Computed properties of Mo7Ir (Pm-3)

This crystal was derived from Ta7Ir (Pm-3; itself a constructed crystal) by replacing Ta by Mo.

Our DFT code relaxed the cell in r2SCAN, with our DFT code's soft PAW datasets, plane waves to 500 eV, Gaussian smearing of 0.1 eV. A copy was also relaxed with PBEsol (our DFT code).

Computing times, on virtual CPUs of a shared AMD EPYC server
Method | k-points | One run
r2SCAN (our DFT code) | 7×7×7 | 26 s on 1 CPU
PBEsol (our DFT code) | 7×7×7 | 15 s on 1 CPU
OFR2 (VASP) | 7×7×7 | not given
LAK (VASP) | 7×7×7 | not given
HSE06 (our DFT code) | 6×6×6 | 46 s on 4 CPUs
One run is the wall time to compute the 8-atom cell from scratch, at fixed geometry with those k-points, plus any analysis of its bands, orbitals and charges, which differs between methods.

The resistivity is only the part that phonons cause in a perfect, ordered crystal, by the Boltzmann equation with harmonic phonons and no thermal expansion. In tests, half of 74 compounds measured 1.1 to 2 times r2SCAN's value, or 1.2 to 2.1 times PBEsol's, in part from their defects. A quarter measured more, carbides often several times as much, and a few about a third less than was computed. Spin-orbit coupling is left out, and can matter with Ir: in tests with Ta, W, Re, Ir and Pt, leaving it out put the resistivity 4 to 36% low.

Cubic, Pm-3 (No. 200), with a = 4.993 Å
Mo 1a (0, 0, 0), 6f (0, 1/2, 0.250)
Ir 1b (1/2, 1/2, 1/2)

Property | r2SCAN | PBEsol
Formation energy (eV/atom) | −0.016 | −0.025
Volume per atom (Å³) | 15.56 | 15.30
Resistivity from phonons at 300 K (mean over directions), in μΩ cm | 31.8 | 28.6
Bulk modulus (GPa) | n/a | 290

It has no band gap in r2SCAN, and the states at the Fermi level are mainly Mo d. It has none in HSE06 either. The machine-learned potential PET-MAD-S 1.6 disagrees on the bulk modulus, giving 215 GPa.

At 0 K, r2SCAN finds no imaginary vibration in a supercell of 64 atoms.